Relaxed structures: P63/mmc Mg(10-10) on I41md NbAs(101)

4 cells of Mg(10-10) on 3 of NbAs(101), with [2-423] along [1-3-1]; the film is strained by −1.1% and −2.8% in the plane and +1.4% along its normal. The learned potential PET-MAD placed the film on the substrate, for up to three pairs of terminations. DFT then relaxed up to 6 Å on each side of the interface, with the rest of the substrate held and the rest of the film rigid, and the same atoms of each slab alone.

The interface (As24Mg40Nb24), relaxed in r2SCAN+rVV10:
88
Lattice="-5.1803 -6.1083 0 5.1803 -6.1083 0 0 0 40.32" pbc="T T F"
As -1.75 -7.483 7.16
As 1.703 -7.483 7.16
As -0.023 -1.375 7.16
Nb -1.725 -9.634 8.43
Nb 1.729 -9.634 8.43
Nb 0.002 -3.526 8.43
Nb -3.456 -7.019 9.118
Nb -0.003 -7.019 9.118
Nb 3.451 -7.019 9.118
As 0.001 -11.181 9.651
As -1.726 -5.072 9.651
As 1.727 -5.072 9.651
As -1.731 -8.37 10.579
As 1.723 -8.37 10.579
As -0.004 -2.261 10.579
Nb -3.454 -4.66 11.634
Nb 0 -4.66 11.634
Nb 3.453 -4.66 11.634
Nb -3.454 -7.953 12.475
Nb 0 -7.953 12.475
Nb 3.454 -7.953 12.475
As 0 -12.174 13.031
As -1.727 -6.066 13.031
As 1.727 -6.066 13.031
As -1.727 -9.364 13.859
As 1.727 -9.364 13.859
As 0 -3.255 13.859
Nb -3.453 -5.635 14.964
Nb -0.001 -5.635 14.963
Nb 3.454 -5.636 14.954
Nb 0.023 -8.951 15.782
Nb -1.727 -2.825 15.78
Nb 1.704 -2.842 15.782
As -1.727 -7.076 16.303
As 1.739 -7.042 16.355
As -0.012 -0.934 16.355
As 3.454 -4.232 17.14
As -3.408 -4.254 17.198
As -0.046 -4.254 17.197
Nb -3.413 -6.646 18.217
Nb -0.041 -6.646 18.218
Nb 3.454 -6.562 18.29
Nb -0.015 -9.902 18.953
Nb 1.743 -3.794 18.953
Nb -1.727 -3.885 19.137
As 1.731 -8.007 19.588
As -0.004 -1.899 19.589
As -1.727 -8.033 19.801
Mg -4.208 -5.862 21.032
Mg 0.76 -5.862 21.032
Mg 3.456 -4.472 21.479
Mg 0.844 -9.083 21.712
Mg 0.891 -2.973 21.712
Mg 3.456 -7.536 21.891
Mg -1.724 -7.436 22.417
Mg -1.724 -4.447 22.374
Mg 0.896 -7.48 24.137
Mg 0.833 -1.371 24.137
Mg 0.846 -10.609 24.178
Mg 0.883 -4.5 24.178
Mg -1.726 -9.063 25.031
Mg 3.454 -5.982 24.994
Mg -1.726 -2.919 25.058
Mg -1.726 -5.984 25.162
Mg 0.864 -9.049 26.932
Mg -4.316 -5.994 26.932
Mg 0.864 -5.994 26.932
Mg 0.864 -2.94 26.932
Mg -1.726 -7.522 27.885
Mg 3.454 -7.522 27.885
Mg -1.726 -4.468 27.885
Mg 3.454 -4.468 27.885
Mg 0.868 -10.576 29.711
Mg 0.868 -7.522 29.711
Mg 0.868 -4.468 29.711
Mg 0.868 -1.414 29.711
Mg -1.723 -9.049 30.633
Mg -1.723 -5.995 30.633
Mg 3.457 -5.995 30.633
Mg -1.723 -2.941 30.633
Mg 0.869 -9.054 32.522
Mg -4.311 -6 32.522
Mg 0.869 -6 32.522
Mg 0.869 -2.946 32.522
Mg -1.72 -7.526 33.363
Mg 3.46 -7.526 33.363
Mg -1.72 -4.471 33.363
Mg 3.46 -4.471 33.363

The strained slab of P63/mmc Mg(10-10) alone (Mg40), relaxed in r2SCAN+rVV10:
40
Lattice="-5.1803 -6.1083 0 5.1803 -6.1083 0 0 0 25.6" pbc="T T F"
Mg 0.864 -9.107 6.799
Mg -4.316 -6.053 6.799
Mg 0.864 -6.053 6.799
Mg 0.864 -2.999 6.799
Mg -1.726 -7.58 7.631
Mg 3.454 -7.58 7.631
Mg -1.726 -4.526 7.631
Mg 3.454 -4.526 7.631
Mg 0.863 -10.634 9.59
Mg 0.863 -7.579 9.59
Mg 0.863 -4.525 9.59
Mg 0.863 -1.471 9.59
Mg -1.728 -9.107 10.48
Mg -1.728 -6.053 10.48
Mg 3.452 -6.053 10.48
Mg -1.728 -2.998 10.48
Mg 0.86 -9.106 12.323
Mg -4.32 -6.052 12.323
Mg 0.86 -6.052 12.323
Mg 0.86 -2.998 12.323
Mg -1.73 -7.58 13.276
Mg 3.45 -7.58 13.276
Mg -1.73 -4.526 13.276
Mg 3.45 -4.526 13.276
Mg 0.864 -10.634 15.102
Mg 0.864 -7.58 15.102
Mg 0.864 -4.525 15.102
Mg 0.864 -1.471 15.102
Mg -1.727 -9.107 16.024
Mg -1.727 -6.052 16.024
Mg 3.453 -6.052 16.024
Mg -1.727 -2.998 16.024
Mg 0.865 -9.111 17.912
Mg -4.315 -6.057 17.912
Mg 0.865 -6.057 17.912
Mg 0.865 -3.003 17.912
Mg -1.724 -7.583 18.753
Mg 3.456 -7.583 18.753
Mg -1.724 -4.529 18.753
Mg 3.456 -4.529 18.753

The interface (As24Mg40Nb24), relaxed in r2SCAN+rVV10:
88
Lattice="-5.1803 -6.1083 0 5.1803 -6.1083 0 0 0 38.4" pbc="T T F"
Nb -1.729 -8.361 6.539
Nb 1.725 -8.361 6.539
Nb -0.002 -2.252 6.539
Nb -3.452 -6.129 7.238
Nb 0.002 -6.129 7.238
Nb 3.455 -6.129 7.238
As 0 -10.17 7.544
As -1.726 -4.061 7.544
As 1.727 -4.061 7.544
As -1.726 -7.309 8.748
As 1.727 -7.309 8.748
As 0 -1.2 8.748
Nb -1.727 -9.759 9.615
Nb 1.726 -9.759 9.615
Nb -0.001 -3.651 9.615
Nb -3.451 -6.916 10.591
Nb 0.002 -6.916 10.591
Nb 3.456 -6.916 10.591
As 0 -11.113 11.052
As -1.727 -5.005 11.052
As 1.726 -5.005 11.052
As -1.727 -8.387 11.889
As 1.727 -8.387 11.889
As 0 -2.279 11.889
Nb -3.454 -4.655 12.989
Nb 0 -4.655 12.989
Nb 3.454 -4.655 12.989
Nb -3.453 -7.94 13.817
Nb 0.003 -7.941 13.821
Nb 3.452 -7.941 13.821
As -0.005 -12.168 14.386
As -1.72 -6.06 14.387
As 1.727 -6.056 14.399
As 1.728 -9.359 15.186
As -1.728 -9.349 15.182
As 0.002 -3.24 15.183
Nb -3.454 -5.622 16.309
Nb -0.012 -5.577 16.329
Nb 3.467 -5.579 16.327
Nb -0.03 -8.826 17.085
Nb -1.696 -2.72 17.088
Nb 1.727 -2.726 17.072
As 1.728 -6.988 17.705
As -1.716 -6.98 17.838
As -0.008 -0.873 17.84
As -3.46 -4.126 18.337
As -0.025 -4.154 18.506
As 3.484 -4.153 18.5
Mg -3.427 -5.994 19.939
Mg 1.748 -5.636 19.984
Mg 1.764 -8.528 20.122
Mg 1.743 -2.747 20.078
Mg -0.864 -7.23 20.768
Mg -0.809 -1.116 20.786
Mg -0.762 -10.273 20.974
Mg -0.902 -4.171 20.997
Mg -3.423 -7.231 22.716
Mg 1.753 -7.177 22.738
Mg -3.425 -4.171 22.778
Mg 1.757 -4.164 22.799
Mg -0.844 -8.733 23.706
Mg -0.849 -5.699 23.709
Mg 4.36 -5.697 23.704
Mg -0.825 -2.623 23.711
Mg 1.755 -8.744 25.519
Mg -3.425 -5.69 25.519
Mg 1.755 -5.69 25.519
Mg 1.755 -2.636 25.519
Mg -0.835 -10.273 26.472
Mg -0.835 -7.218 26.472
Mg -0.835 -4.164 26.472
Mg -0.835 -1.11 26.472
Mg -3.422 -7.218 28.298
Mg 1.759 -7.218 28.298
Mg -3.422 -4.164 28.298
Mg 1.759 -4.164 28.298
Mg -0.832 -8.745 29.22
Mg -0.832 -5.691 29.22
Mg 4.348 -5.691 29.22
Mg -0.832 -2.637 29.22
Mg 1.76 -8.75 31.109
Mg -3.42 -5.696 31.109
Mg 1.76 -5.696 31.109
Mg 1.76 -2.642 31.109
Mg -0.829 -10.276 31.95
Mg -0.83 -7.222 31.95
Mg -0.83 -4.167 31.95
Mg -0.83 -1.113 31.95
